Relaxed structures from a DFT study of a Si vacancy near the interface of pseudomorphic Si0.5Ge0.5 on Si(001)

They can include metastable forms and reference structures, such as a clean host or a free molecule. Learned potentials proposed many of the starting structures, and made any amorphous part.

A periodic cell (Ge60Si179, charge -3, net moment 1 μB), relaxed in r2SCAN:
239
Lattice="12.174 0 0 0 12.174 0 0 0 33.1968" pbc="T T T"
Ge 7.912 0.587 0.69
Si 11.592 1.809 0.674
Si 3.048 3.014 0.731
Si 6.681 4.255 0.669
Ge 10.35 5.462 0.663
Ge 1.837 6.663 0.715
Si 5.471 7.955 0.686
Ge 9.119 9.153 0.697
Ge 0.628 10.3 0.695
Si 4.27 11.565 0.726
Ge 0.025 0.013 2.113
Si 3.652 1.202 2.116
Ge 7.251 2.445 2.112
Ge 10.997 3.621 2.102
Si 2.414 4.81 2.115
Ge 6.078 6.101 2.054
Ge 9.787 7.31 2.131
Si 1.228 8.492 2.128
Si 4.895 9.756 2.098
Si 8.481 10.954 2.127
Si 1.86 0.618 3.521
Si 5.441 1.795 3.524
Ge 9.123 3.047 3.529
Si 0.623 4.262 3.526
Ge 4.227 5.479 3.505
Ge 7.897 6.733 3.532
Si 11.634 7.884 3.524
Ge 3.055 9.155 3.515
Si 6.681 10.367 3.515
Ge 10.316 11.56 3.513
Si 6.077 0.005 4.909
Si 0.018 6.07 4.896
Si 3.642 7.312 4.909
Si 7.282 8.57 4.904
Ge 10.99 9.708 4.916
Si 2.463 11.012 4.914
Ge 9.72 1.217 5
Ge 1.216 2.434 4.952
Ge 4.856 3.624 4.953
Ge 8.49 4.879 4.976
Si 7.842 0.633 6.341
Ge 1.836 6.676 6.324
Ge 5.466 7.92 6.301
Ge 9.114 9.106 6.335
Ge 0.64 10.437 6.347
Si 4.261 11.615 6.291
Si 11.566 1.833 6.39
Si 3.026 3.072 6.379
Si 6.675 4.236 6.368
Ge 10.386 5.495 6.362
Si 7.252 2.433 7.734
Si 10.979 3.645 7.744
Ge 4.845 9.797 7.716
Ge 8.542 11.007 7.739
Si 0.002 0.06 7.803
Ge 3.649 1.235 7.763
Si 2.451 4.868 7.766
Ge 6.069 6.071 7.771
Si 9.709 7.298 7.774
Ge 1.195 8.542 7.753
Ge 9.113 3.046 9.099
Si 7.908 6.72 9.141
Si 1.81 0.652 9.186
Si 5.473 1.896 9.169
Ge 0.613 4.267 9.18
Si 4.228 5.473 9.174
Ge 11.514 7.931 9.198
Ge 3.025 9.181 9.198
Ge 6.69 10.396 9.17
Si 10.372 11.576 9.158
Ge 8.498 4.904 10.544
Ge 6.096 0.093 10.598
Ge 9.723 1.211 10.57
Si 1.256 2.451 10.602
Si 4.822 3.676 10.564
Si 0.017 6.108 10.588
Ge 3.641 7.296 10.612
Ge 7.301 8.525 10.586
Si 10.905 9.783 10.574
Si 2.394 11.028 10.56
Si 7.922 0.657 12.034
Ge 11.586 1.841 11.993
Si 3.041 3.099 11.997
Ge 6.651 4.267 11.992
Ge 10.35 5.539 11.976
Si 1.794 6.68 12.002
Si 5.476 7.925 11.995
Si 9.111 9.223 11.981
Ge 0.575 10.396 11.96
Ge 4.203 11.642 11.98
Si 12.142 0.011 13.407
Si 3.638 1.303 13.384
Si 7.318 2.462 13.405
Ge 10.941 3.695 13.427
Si 2.427 4.908 13.412
Ge 9.668 7.391 13.403
Ge 1.182 8.523 13.39
Ge 4.875 9.766 13.372
Si 8.539 11.017 13.384
Ge 6.045 6.131 13.453
Ge 1.81 0.654 14.761
Ge 5.471 1.874 14.814
Si 9.087 3.111 14.803
Si 0.614 4.321 14.784
Si 7.885 6.739 14.846
Ge 3.046 9.112 14.819
Ge 6.717 10.426 14.811
Si 10.34 11.595 14.783
Si 4.208 5.532 14.856
Ge 11.491 8.013 14.872
Si 6.068 0.048 16.244
Ge 9.71 1.258 16.174
Ge 1.207 2.51 16.206
Si 4.859 3.729 16.207
Si 8.5 4.919 16.188
Ge 12.16 6.113 16.225
Ge 2.425 10.984 16.212
Si 3.675 7.345 16.286
Ge 7.286 8.565 16.277
Si 10.858 9.852 16.281
Si 7.895 0.65 17.599
Si 11.544 1.867 17.588
Si 3.068 3.086 17.585
Si 6.683 4.348 17.57
Si 10.29 5.523 17.599
Si 1.836 6.73 17.603
Si 0.564 10.384 17.582
Si 4.258 11.584 17.604
Si 5.443 8.068 17.723
Si 9.043 9.292 17.73
Si 0.002 0.036 18.939
Si 3.685 1.256 18.923
Si 7.263 2.491 18.91
Si 10.921 3.688 18.945
Si 2.445 4.892 18.946
Si 1.192 8.548 18.935
Si 6.078 6.166 18.959
Si 9.689 7.377 18.957
Si 4.947 9.957 19.161
Si 8.315 11.111 19.168
Si 1.859 0.598 20.275
Si 5.588 1.551 20.274
Si 9.091 3.083 20.291
Si 0.607 4.262 20.283
Si 4.295 5.412 20.306
Si 7.85 6.876 20.347
Si 11.546 7.931 20.295
Si 3.038 9.13 20.268
Si 10.335 11.615 20.271
Si 6.404 11.258 20.978
Si 1.234 2.419 21.628
Si 4.935 3.489 21.576
Si 8.49 4.95 21.627
Si 0 6.09 21.64
Si 3.677 7.281 21.632
Si 10.924 9.763 21.642
Si 9.731 1.237 21.656
Si 7.202 8.816 21.66
Si 2.443 10.927 21.654
Si 7.838 0.383 22.768
Si 4.461 11.424 22.764
Si 11.581 1.815 22.986
Si 3.097 2.98 22.959
Si 6.705 4.188 22.967
Si 10.346 5.463 22.99
Si 1.848 6.669 22.985
Si 5.508 7.878 23
Si 9.113 9.104 23.008
Si 0.6 10.331 22.986
Si 3.755 1.08 24.204
Si 7.312 2.269 24.204
Si 10.965 3.628 24.341
Si 2.463 4.816 24.32
Si 6.093 6.021 24.327
Si 1.223 8.498 24.344
Si 4.861 9.702 24.329
Si 8.552 10.947 24.338
Si 0.012 12.154 24.346
Si 9.75 7.281 24.35
Si 1.902 0.56 25.628
Si 5.504 1.762 25.634
Si 9.11 2.954 25.631
Si 0.63 4.229 25.689
Si 4.273 5.434 25.697
Si 7.918 6.646 25.691
Si 11.578 7.882 25.709
Si 3.053 9.101 25.703
Si 6.708 10.31 25.674
Si 10.364 11.54 25.713
Si 1.263 2.385 27.017
Si 4.891 3.587 27.023
Si 8.523 4.794 27.02
Si 7.311 8.485 27.045
Si 2.447 10.932 27.049
Si 6.101 12.134 27.037
Si 9.754 1.189 27.059
Si 0.021 6.051 27.061
Si 3.658 7.266 27.053
Si 10.971 9.712 27.068
Si 7.919 0.577 28.411
Si 11.601 1.798 28.396
Si 3.067 3.008 28.403
Si 6.704 4.212 28.403
Si 10.351 5.426 28.394
Si 1.84 6.668 28.428
Si 5.486 7.876 28.41
Si 9.133 9.098 28.416
Si 0.627 10.33 28.419
Si 4.275 11.539 28.409
Si 3.662 1.188 29.778
Si 7.309 2.397 29.784
Si 10.982 3.618 29.771
Si 2.457 4.837 29.776
Si 6.091 6.045 29.768
Si 9.738 7.26 29.764
Si 1.233 8.506 29.782
Si 4.878 9.707 29.767
Si 8.526 10.931 29.78
Si 0.021 12.156 29.781
Si 9.146 3.013 31.134
Si 0.632 4.232 31.14
Si 7.907 6.668 31.137
Si 11.566 7.892 31.123
Si 3.06 9.114 31.147
Si 6.691 10.328 31.138
Si 10.361 11.554 31.132
Si 1.845 0.588 31.157
Si 5.475 1.806 31.153
Si 4.273 5.454 31.154
Si 9.773 1.202 32.508
Si 1.243 2.417 32.525
Si 4.855 3.627 32.53
Si 8.496 4.832 32.49
Si 0.016 6.072 32.473
Si 3.679 7.297 32.511
Si 7.285 8.5 32.498
Si 10.96 9.724 32.48
Si 2.479 10.941 32.52
Si 6.061 12.145 32.506

A periodic cell (Ge60Si179, charge -3, net moment 1 μB), relaxed in r2SCAN:
239
Lattice="12.174 0 0 0 12.174 0 0 0 33.1968" pbc="T T T"
Ge 7.925 0.602 0.688
Si 11.604 1.827 0.67
Si 3.058 3.029 0.729
Si 6.688 4.271 0.669
Ge 10.359 5.479 0.664
Ge 1.846 6.678 0.716
Si 5.479 7.972 0.688
Ge 9.132 9.171 0.698
Ge 0.644 10.321 0.696
Si 4.282 11.58 0.725
Ge 0.03 0.027 2.112
Si 3.656 1.212 2.115
Ge 7.254 2.455 2.11
Ge 11 3.632 2.101
Si 2.418 4.82 2.114
Ge 6.078 6.111 2.055
Ge 9.789 7.322 2.131
Si 1.232 8.503 2.127
Si 4.897 9.767 2.099
Si 8.486 10.965 2.128
Si 1.864 0.618 3.522
Si 5.446 1.795 3.523
Ge 9.127 3.048 3.527
Si 0.627 4.262 3.525
Ge 4.229 5.479 3.507
Ge 7.899 6.735 3.533
Si 11.637 7.884 3.523
Ge 3.059 9.153 3.517
Si 6.684 10.367 3.515
Ge 10.321 11.562 3.511
Si 0.016 6.066 4.895
Si 3.639 7.306 4.912
Si 7.277 8.565 4.906
Ge 10.985 9.702 4.914
Si 2.457 11.003 4.915
Si 6.072 12.172 4.909
Ge 9.717 1.213 4.998
Ge 1.214 2.429 4.951
Ge 4.853 3.618 4.954
Ge 8.486 4.875 4.975
Si 7.839 0.617 6.337
Ge 1.832 6.659 6.326
Ge 5.462 7.906 6.305
Ge 9.111 9.092 6.335
Ge 0.634 10.415 6.348
Si 4.255 11.596 6.291
Si 11.565 1.817 6.386
Si 3.025 3.055 6.378
Si 6.673 4.223 6.369
Ge 10.383 5.481 6.361
Si 7.246 2.412 7.729
Si 10.971 3.624 7.74
Ge 4.83 9.776 7.721
Ge 8.53 10.987 7.738
Si 12.162 0.035 7.797
Ge 3.636 1.21 7.761
Si 2.443 4.845 7.766
Ge 6.06 6.051 7.774
Si 9.699 7.279 7.774
Ge 1.18 8.515 7.76
Ge 9.109 3.013 9.096
Si 7.901 6.693 9.143
Si 1.794 0.613 9.182
Si 5.465 1.86 9.159
Ge 0.606 4.232 9.178
Si 4.218 5.444 9.177
Ge 11.5 7.893 9.21
Ge 3.008 9.149 9.205
Ge 6.679 10.366 9.169
Si 10.361 11.546 9.156
Ge 8.492 4.867 10.539
Ge 6.08 0.058 10.597
Ge 9.708 1.175 10.571
Si 1.228 2.403 10.596
Si 4.81 3.632 10.552
Si 0.001 6.058 10.596
Ge 3.619 7.26 10.617
Ge 7.284 8.494 10.588
Si 10.886 9.751 10.575
Si 2.368 10.993 10.568
Si 7.909 0.606 12.033
Ge 11.565 1.789 12.007
Si 3.021 3.038 11.969
Ge 6.644 4.213 11.972
Ge 10.341 5.462 11.99
Si 1.77 6.64 12.012
Si 5.456 7.884 11.995
Si 9.096 9.18 11.983
Ge 0.545 10.36 11.976
Ge 4.186 11.596 11.976
Si 3.61 1.254 13.372
Si 7.304 2.413 13.398
Si 2.397 4.83 13.38
Ge 6.029 6.067 13.425
Ge 9.669 7.332 13.383
Ge 1.146 8.485 13.403
Ge 4.856 9.724 13.377
Si 8.52 10.968 13.393
Si 12.097 12.137 13.441
Ge 10.902 3.609 13.473
Ge 1.787 0.608 14.761
Ge 5.451 1.824 14.784
Si 0.602 4.253 14.785
Si 4.18 5.441 14.8
Si 7.886 6.652 14.793
Ge 3.016 9.08 14.821
Ge 6.702 10.369 14.817
Si 10.292 11.532 14.837
Si 9.045 2.986 14.864
Ge 11.452 7.976 14.894
Si 6.043 0.018 16.224
Ge 1.163 2.439 16.226
Si 4.837 3.665 16.185
Si 8.494 4.852 16.172
Ge 12.161 6.062 16.203
Si 3.635 7.242 16.2
Ge 7.32 8.465 16.214
Ge 2.371 10.947 16.234
Ge 9.582 1.112 16.314
Si 10.77 9.783 16.344
Si 6.673 4.275 17.54
Si 11.489 1.777 17.614
Si 3.05 3.037 17.58
Si 10.311 5.442 17.564
Si 1.833 6.7 17.583
Si 5.434 7.915 17.553
Si 0.503 10.348 17.604
Si 4.25 11.542 17.57
Si 7.738 0.396 17.806
Si 8.932 9.229 17.813
Si 3.632 1.198 18.93
Si 7.259 2.43 18.893
Si 10.926 3.634 18.936
Si 2.451 4.873 18.931
Si 6.114 6.111 18.909
Si 9.766 7.305 18.892
Si 1.284 8.556 18.927
Si 5.16 9.829 18.9
Si 12.001 12.118 19
Si 7.604 10.643 19.607
Si 3.213 9.202 20.198
Si 1.764 0.587 20.262
Si 5.473 1.835 20.296
Si 9.101 3.014 20.281
Si 0.61 4.26 20.27
Si 4.293 5.5 20.272
Si 7.961 6.71 20.277
Si 11.607 7.931 20.266
Si 10.056 11.465 20.292
Si 7.46 8.724 21.397
Si 6.308 12.1 21.4
Si 9.763 1.199 21.642
Si 1.238 2.437 21.625
Si 4.891 3.676 21.631
Si 8.546 4.869 21.62
Si 0.04 6.105 21.622
Si 3.726 7.367 21.59
Si 10.999 9.767 21.63
Si 2.518 10.969 21.597
Si 5.625 8.023 22.835
Si 4.431 11.58 22.841
Si 7.922 0.636 22.97
Si 11.591 1.837 22.98
Si 3.074 3.056 22.976
Si 6.728 4.281 22.986
Si 10.383 5.487 22.977
Si 1.892 6.727 22.955
Si 9.179 9.121 22.964
Si 0.682 10.358 22.954
Si 0.052 0.004 24.322
Si 3.742 1.2 24.266
Si 7.337 2.451 24.344
Si 10.996 3.665 24.341
Si 2.478 4.895 24.325
Si 6.147 6.17 24.265
Si 9.778 7.314 24.341
Si 1.265 8.537 24.328
Si 4.941 9.769 24.267
Si 8.563 10.968 24.308
Si 1.9 0.616 25.651
Si 5.512 1.841 25.688
Si 9.167 3.057 25.699
Si 0.652 4.287 25.692
Si 4.324 5.524 25.651
Si 7.95 6.709 25.69
Si 11.611 7.925 25.692
Si 3.113 9.152 25.652
Si 6.74 10.362 25.674
Si 10.387 11.573 25.679
Si 6.123 0.009 27.043
Si 1.274 2.444 27.027
Si 4.909 3.683 27.029
Si 3.694 7.327 27.032
Si 7.338 8.537 27.048
Si 2.485 10.968 27.027
Si 9.781 1.223 27.05
Si 8.552 4.881 27.058
Si 0.038 6.104 27.062
Si 10.992 9.752 27.051
Si 7.946 0.617 28.41
Si 11.616 1.837 28.399
Si 3.086 3.07 28.401
Si 6.726 4.266 28.417
Si 10.38 5.492 28.418
Si 1.87 6.719 28.411
Si 5.511 7.92 28.408
Si 9.161 9.143 28.416
Si 0.655 10.366 28.397
Si 4.297 11.577 28.407
Si 0.046 0.014 29.771
Si 3.682 1.234 29.766
Si 7.326 2.434 29.782
Si 10.992 3.657 29.773
Si 2.469 4.888 29.775
Si 6.106 6.09 29.778
Si 9.757 7.313 29.781
Si 1.25 8.545 29.773
Si 4.895 9.744 29.767
Si 8.547 10.969 29.781
Si 1.866 0.62 31.149
Si 5.492 1.835 31.15
Si 9.159 3.044 31.136
Si 0.645 4.266 31.137
Si 7.923 6.704 31.145
Si 11.589 7.93 31.128
Si 3.075 9.144 31.144
Si 6.71 10.357 31.137
Si 10.386 11.583 31.128
Si 4.285 5.487 31.157
Si 9.787 1.226 32.504
Si 1.254 2.444 32.518
Si 4.864 3.651 32.528
Si 8.504 4.858 32.492
Si 0.024 6.099 32.474
Si 3.686 7.324 32.513
Si 7.295 8.529 32.503
Si 10.976 9.755 32.484
Si 2.493 10.969 32.515
Si 6.073 12.169 32.505

A periodic cell (Ge60Si179, charge -3, net moment 1 μB), relaxed in r2SCAN:
239
Lattice="12.174 0 0 0 12.174 0 0 0 33.1968" pbc="T T T"
Ge 7.907 0.597 0.695
Si 11.588 1.82 0.68
Si 3.043 3.025 0.735
Si 6.672 4.267 0.676
Ge 10.343 5.474 0.673
Ge 1.832 6.674 0.723
Si 5.465 7.968 0.693
Ge 9.116 9.165 0.705
Ge 0.627 10.313 0.705
Si 4.267 11.575 0.73
Ge 0.024 0.023 2.118
Si 3.65 1.21 2.117
Ge 7.247 2.454 2.114
Ge 10.994 3.63 2.106
Si 2.412 4.818 2.118
Ge 6.073 6.111 2.059
Ge 9.783 7.32 2.136
Si 1.226 8.5 2.132
Si 4.892 9.765 2.102
Si 8.479 10.963 2.132
Si 1.862 0.617 3.521
Si 5.442 1.792 3.523
Ge 9.124 3.044 3.528
Si 0.624 4.26 3.526
Ge 4.227 5.478 3.507
Ge 7.896 6.732 3.534
Si 11.633 7.882 3.525
Ge 3.056 9.153 3.517
Si 6.681 10.365 3.517
Ge 10.317 11.559 3.514
Si 6.078 -0.001 4.907
Ge 1.219 2.429 4.949
Ge 4.859 3.62 4.95
Si 0.02 6.066 4.894
Si 3.645 7.308 4.908
Si 7.284 8.566 4.904
Ge 10.99 9.703 4.914
Si 2.464 11.006 4.912
Ge 9.721 1.212 4.998
Ge 8.494 4.874 4.972
Si 7.847 0.617 6.336
Ge 1.841 6.662 6.319
Ge 5.472 7.906 6.299
Ge 9.119 9.093 6.332
Ge 0.644 10.421 6.341
Si 4.265 11.598 6.285
Si 11.572 1.818 6.383
Si 3.033 3.057 6.371
Si 6.683 4.22 6.361
Ge 10.391 5.481 6.356
Si 7.259 2.415 7.724
Si 10.986 3.628 7.733
Ge 1.201 8.525 7.746
Ge 4.851 9.78 7.712
Ge 8.547 10.991 7.735
Si 0.005 0.04 7.792
Ge 3.654 1.216 7.751
Si 2.46 4.85 7.754
Ge 6.081 6.052 7.761
Si 9.717 7.282 7.768
Ge 9.125 3.017 9.086
Si 7.92 6.695 9.134
Si 1.816 0.621 9.169
Si 5.481 1.864 9.154
Ge 0.625 4.24 9.164
Si 4.244 5.443 9.158
Ge 11.525 7.905 9.191
Ge 3.033 9.153 9.19
Ge 6.698 10.369 9.164
Si 10.38 11.55 9.151
Si 4.831 3.639 10.543
Ge 8.515 4.871 10.528
Si 2.401 11.001 10.547
Ge 6.105 0.064 10.588
Ge 9.736 1.185 10.562
Si 1.26 2.417 10.579
Si 0.035 6.077 10.572
Ge 3.66 7.261 10.591
Ge 7.311 8.497 10.578
Si 10.915 9.755 10.565
Ge 0.586 10.365 11.949
Si 7.935 0.619 12.02
Ge 11.602 1.808 11.984
Si 3.046 3.049 11.966
Ge 6.665 4.22 11.962
Ge 10.375 5.489 11.957
Si 1.821 6.636 11.978
Si 5.487 7.886 11.982
Si 9.126 9.182 11.97
Ge 4.213 11.604 11.966
Si 3.644 1.264 13.364
Si 7.332 2.425 13.387
Ge 10.957 3.653 13.429
Si 2.431 4.845 13.378
Ge 6.054 6.073 13.419
Ge 9.695 7.336 13.375
Ge 1.218 8.482 13.352
Ge 4.886 9.728 13.357
Si 8.558 10.978 13.369
Si 12.16 12.155 13.401
Ge 1.831 0.613 14.76
Ge 5.481 1.835 14.783
Si 9.098 3.055 14.797
Si 0.637 4.273 14.785
Si 4.21 5.452 14.807
Si 7.907 6.656 14.794
Ge 11.54 7.951 14.819
Ge 3.058 9.081 14.81
Ge 6.735 10.377 14.787
Si 10.358 11.557 14.771
Si 6.078 0.013 16.202
Ge 9.704 1.203 16.183
Ge 1.221 2.458 16.216
Si 4.868 3.674 16.193
Si 8.51 4.858 16.181
Ge 0.009 6.074 16.216
Si 3.67 7.256 16.209
Ge 7.321 8.477 16.196
Si 10.93 9.785 16.209
Ge 2.458 10.954 16.231
Si 7.883 0.542 17.601
Si 11.541 1.82 17.589
Si 3.091 3.036 17.595
Si 6.691 4.266 17.569
Si 10.309 5.474 17.58
Si 1.86 6.706 17.595
Si 5.454 7.941 17.588
Si 9.123 9.189 17.595
Si 0.58 10.353 17.582
Si 4.326 11.516 17.609
Si 3.682 1.183 18.938
Si 7.278 2.404 18.919
Si 10.929 3.651 18.937
Si 2.46 4.866 18.942
Si 6.106 6.114 18.926
Si 9.732 7.337 18.922
Si 1.278 8.551 18.945
Si 5.178 9.811 19.003
Si 8.214 10.845 19.012
Si 12.102 12.155 18.953
Si 3.194 9.178 20.228
Si 10.187 11.528 20.234
Si 1.813 0.586 20.27
Si 5.524 1.68 20.336
Si 9.091 3.061 20.289
Si 0.607 4.26 20.277
Si 4.296 5.462 20.297
Si 7.874 6.855 20.316
Si 11.584 7.932 20.272
Si 7.208 8.827 21.549
Si 9.695 1.203 21.631
Si 1.215 2.422 21.628
Si 4.899 3.589 21.622
Si 8.493 4.942 21.61
Si 0.004 6.098 21.631
Si 3.688 7.327 21.624
Si 10.921 9.757 21.625
Si 2.473 10.944 21.629
Si 6.191 11.876 21.56
Si 7.863 0.583 22.978
Si 11.546 1.817 22.971
Si 3.052 3.035 22.982
Si 6.698 4.268 22.989
Si 10.336 5.492 22.98
Si 1.845 6.71 22.973
Si 5.524 7.953 22.967
Si 9.079 9.137 22.967
Si 0.608 10.351 22.959
Si 4.315 11.573 22.968
Si 3.662 1.206 24.337
Si 7.309 2.429 24.337
Si 10.949 3.654 24.332
Si 2.442 4.874 24.332
Si 6.085 6.107 24.332
Si 9.727 7.323 24.336
Si 1.211 8.53 24.336
Si 4.858 9.742 24.349
Si 0.003 12.172 24.338
Si 8.532 10.964 24.353
Si 1.83 0.616 25.698
Si 5.48 1.833 25.701
Si 9.129 3.044 25.705
Si 0.608 4.268 25.691
Si 4.266 5.483 25.699
Si 7.912 6.695 25.703
Si 11.559 7.917 25.7
Si 3.036 9.135 25.705
Si 6.695 10.349 25.702
Si 10.354 11.568 25.712
Si 6.087 0.002 27.061
Si 9.745 1.222 27.071
Si 1.217 2.444 27.059
Si 4.871 3.655 27.064
Si 8.523 4.87 27.067
Si -0.001 6.091 27.063
Si 3.644 7.305 27.061
Si 7.302 8.523 27.065
Si 10.959 9.742 27.072
Si 2.431 10.963 27.063
Si 7.911 0.611 28.426
Si 11.571 1.835 28.43
Si 3.044 3.049 28.425
Si 6.696 4.259 28.43
Si 10.349 5.481 28.429
Si 1.825 6.699 28.43
Si 5.473 7.908 28.421
Si 9.127 9.133 28.43
Si 0.612 10.356 28.43
Si 4.26 11.57 28.423
Si 0.011 0.009 29.793
Si 3.648 1.22 29.788
Si 7.3 2.43 29.797
Si 10.96 3.656 29.796
Si 2.439 4.874 29.793
Si 6.079 6.084 29.79
Si 9.733 7.305 29.791
Si 1.22 8.532 29.791
Si 4.867 9.736 29.778
Si 8.519 10.963 29.792
Si 11.562 7.921 31.143
Si 6.684 10.351 31.145
Si 10.355 11.576 31.144
Si 1.837 0.609 31.167
Si 5.466 1.829 31.16
Si 9.13 3.04 31.153
Si 0.619 4.257 31.155
Si 4.261 5.48 31.167
Si 7.9 6.698 31.153
Si 3.051 9.135 31.154
Si 9.766 1.223 32.517
Si 1.235 2.437 32.532
Si 4.846 3.647 32.536
Si 8.484 4.857 32.503
Si 0.006 6.093 32.487
Si 3.669 7.319 32.521
Si 7.278 8.525 32.509
Si 10.956 9.749 32.495
Si 2.473 10.959 32.526
Si 6.055 12.165 32.511
